Relaxed surfaces of MgSiPAs (Cc)

Miller indices refer to the conventional cell with roughly a = 8.2 Å, b = 8.2 Å, c = 6.6 Å, beta = 128.4°. A slab's termination, or an adsorbate's site, needn't be the most stable one. Unless it was free, the lattice is the bulk crystal's, which may come from another functional.

A (010) slab (6 As, 6 Mg, 6 P and 6 Si atoms), relaxed in r2SCAN+rVV10:
24
Lattice="6.5719 0 0 1.5183 6.4878 0 0 0 24.9555" pbc="T T F"
P 1.058 0.673 6.925
As 4.795 4.162 7.334
Mg 7.22 3.055 7.674
Si 4.384 6.44 7.748
As 4.339 0.965 9.205
Mg 1.687 6.438 9.223
Si 4.112 3.313 9.414
P 1.958 3.954 9.631
P 5.246 3.962 11.269
As 0.984 0.943 11.534
Si 0.82 3.288 11.457
Mg 4.952 6.48 11.503
As 1.743 4.187 13.422
Si 0.061 0.044 13.498
Mg 4.193 3.236 13.453
P 4.487 0.718 13.687
P 1.198 0.71 15.324
Si 3.352 0.069 15.541
Mg 0.928 3.194 15.733
As 5.098 4.209 15.75
Si 3.625 3.197 17.207
Mg 7.98 6.299 17.282
As 4.036 0.918 17.622
P 1.817 3.916 18.031

A (010) slab (6 As, 6 Mg, 6 P and 6 Si atoms), relaxed in r2SCAN+rVV10:
24
Lattice="6.5719 0 0 1.5183 6.4878 0 0 0 24.8933" pbc="T T F"
As 1.599 4.126 6.839
P 4.392 0.567 7.394
Mg 3.896 3.097 7.576
Si 7.917 6.132 7.772
P 1.177 0.786 9.109
Si 3.327 0.077 9.301
Mg 0.868 3.33 9.278
As 5.027 4.241 9.594
Mg 0.104 0.04 11.346
As 4.244 0.991 11.281
Si 4.061 3.327 11.523
P 1.907 3.983 11.528
Si 7.347 3.327 13.37
P 5.193 3.983 13.365
Mg 3.389 0.04 13.548
As 0.958 0.991 13.613
As 1.741 4.241 15.299
Si 0.041 0.077 15.593
Mg 4.154 3.33 15.615
P 4.463 0.786 15.784
Si 4.631 6.132 17.121
Mg 7.182 3.097 17.317
P 1.106 0.567 17.499
As 4.885 4.126 18.054

A (20-1) slab (6 As, 6 Mg, 6 P and 6 Si atoms), relaxed in r2SCAN+rVV10 with the first 8 atoms held:
24
Lattice="6.6175 0 0 -1.5081 6.4434 0 0 0 24.9219" pbc="T T F"
P 4.365 3.325 11.271
Mg 1.995 2.423 11.373
Si 4.49 5.569 11.471
As 0.101 6.292 11.595
P 3.412 6.25 13.327
Mg 5.259 2.32 13.429
Si 1.257 5.617 13.527
As 1.06 3.282 13.65
P 1.847 0.037 6.94
As 4.223 2.883 7.323
Mg 4.717 5.499 7.557
Si 2.104 1.96 7.79
P 0.81 3.115 9.166
Mg 1.131 5.65 9.245
Si 5.263 2.443 9.389
As 5.053 0.112 9.58
P 1.846 0.068 15.362
Si 1.975 2.308 15.607
Mg 4.558 5.696 15.573
As 4.2 3.091 15.739
Si 5.573 1.915 17.183
Mg 1.473 5.35 17.292
P 0.97 2.82 17.535
As 3.785 6.335 18.058

A (22-3) slab (12 As, 12 Mg, 12 P and 12 Si atoms), relaxed in r2SCAN+rVV10 with the first 16 atoms held:
48
Lattice="5.8149 0 0 -0.1031 15.504 0 0 0 24.3466" pbc="T T F"
P 4.965 12.762 11.049
P 5.294 0.947 11.218
Si 0.683 2.849 11.246
Mg 0.735 6.772 11.206
As 4.784 8.697 11.214
Mg 0.632 10.705 11.154
Si 0.545 14.522 11.205
As 5.018 4.667 11.353
P 2.109 2.849 12.994
Mg 3.591 0.791 13.099
Si 3.504 4.609 13.15
P 2.335 6.537 13.162
Si 3.539 8.44 13.19
Mg 3.591 12.362 13.15
As 1.825 14.288 13.158
As 2.059 10.257 13.298
P 4.95 1.64 6.986
As 4.488 12.968 7.057
P 5.253 5.225 7.159
As 4.868 8.871 7.322
Mg 0.195 14.951 7.608
Mg 0.358 11.143 7.682
Si 0.23 3.243 7.798
Si 0.338 7.068 7.946
P 2.175 7.148 9.106
Mg 3.714 1.177 9.194
Mg 3.633 5.101 9.155
Si 3.623 12.774 9.181
As 1.968 3.14 9.313
Si 3.502 8.997 9.251
P 2.323 10.894 9.26
As 2.079 14.581 9.391
P 4.982 8.43 14.951
Mg 0.765 2.473 15.143
As 4.814 4.354 15.069
P 5.177 12.082 15.121
Si 0.579 13.952 15.141
As 5.103 0.361 15.238
Mg 0.679 6.395 15.153
Si 0.627 10.178 15.212
Si 3.178 0.379 16.425
Si 3.096 4.187 16.606
Mg 3.142 11.879 16.636
Mg 3.158 8.084 16.71
P 1.907 14.103 16.947
P 2.268 2.218 17.215
As 1.541 9.989 17.313
As 1.932 5.861 17.46

A (11-1) slab (12 As, 12 Mg, 12 P and 12 Si atoms), relaxed in r2SCAN+rVV10 with the first 22 atoms held:
48
Lattice="6.6175 0 0 -1.417 10.4023 0 0 0 29.6004" pbc="T T F"
Mg 3.503 0.735 11.538
Mg -0.514 5.936 11.538
As 2.569 3.062 12.253
As 5.169 8.263 12.253
Mg 0.15 2.297 12.879
Mg 2.75 7.498 12.879
As 5.717 4.534 13.709
As 1.7 9.736 13.709
Si 3.489 3.994 14.205
Si -0.529 9.195 14.205
P 6.429 0.677 14.803
P 2.411 5.878 14.803
Si 4.273 0.448 15.425
Si 0.256 5.649 15.425
P 3.364 2.462 15.856
P -0.653 7.663 15.856
Mg 0.994 1.99 16.631
Mg 3.594 7.191 16.631
As 0.059 4.316 17.347
As 2.66 9.518 17.347
Mg 4.258 3.551 17.972
Mg 0.241 8.752 17.972
As 5.348 0.902 7.39
Mg 2.855 1.241 8.065
As 4.105 8.957 8.346
Mg 0.389 5.843 8.42
As 1.499 3.423 8.483
Si 1.839 8.013 8.898
Si 5.962 2.505 9.14
P 4.945 4.544 9.524
P 0.81 9.868 9.715
Si 2.781 4.424 10.294
Si 5.281 9.645 10.336
P 1.921 6.486 10.708
P 5.88 1.208 10.927
As 0.72 0.625 18.846
As 3.064 5.716 18.799
Si 5.046 0.089 19.271
Si 0.815 5.221 19.377
P 4.043 1.983 19.965
P -0.242 7.168 19.974
Si 4.179 7.264 19.996
Si 1.858 1.831 20.658
P 3.307 9.011 20.949
P 0.978 3.863 21.113
Mg 0.692 9.204 21.25
Mg 5.892 2.05 21.735
As 1.404 0.801 22.668
